Relaxed surfaces of TaC3Zr2W2 (I4/mmm)

Miller indices refer to the conventional cell with roughly a = 3.2 Å, c = 20.8 Å. A slab's termination, or an adsorbate's site, needn't be the most stable one. Unless it was free, the lattice is the bulk crystal's, which may come from another functional.

A (001) slab (6 C, 2 Ta, 4 W and 4 Zr atoms), relaxed in r2SCAN with the first 8 atoms held:
16
Lattice="3.299 0 0 0 3.299 0 0 0 32.52" pbc="T T F"
W 0 0 11.82
W 1.65 1.65 13.054
Zr 0 0 15.146
C 1.65 1.65 15.146
C 0 0 17.374
Ta 1.65 1.65 17.374
Zr 0 0 19.601
C 1.65 1.65 19.601
C 1.65 1.65 7.477
Ta 0 0 7.645
C 0 0 9.67
Zr 1.65 1.65 9.804
W 1.65 1.65 21.701
W 0 0 22.897
Zr 1.65 1.65 24.913
C 0 0 25.013
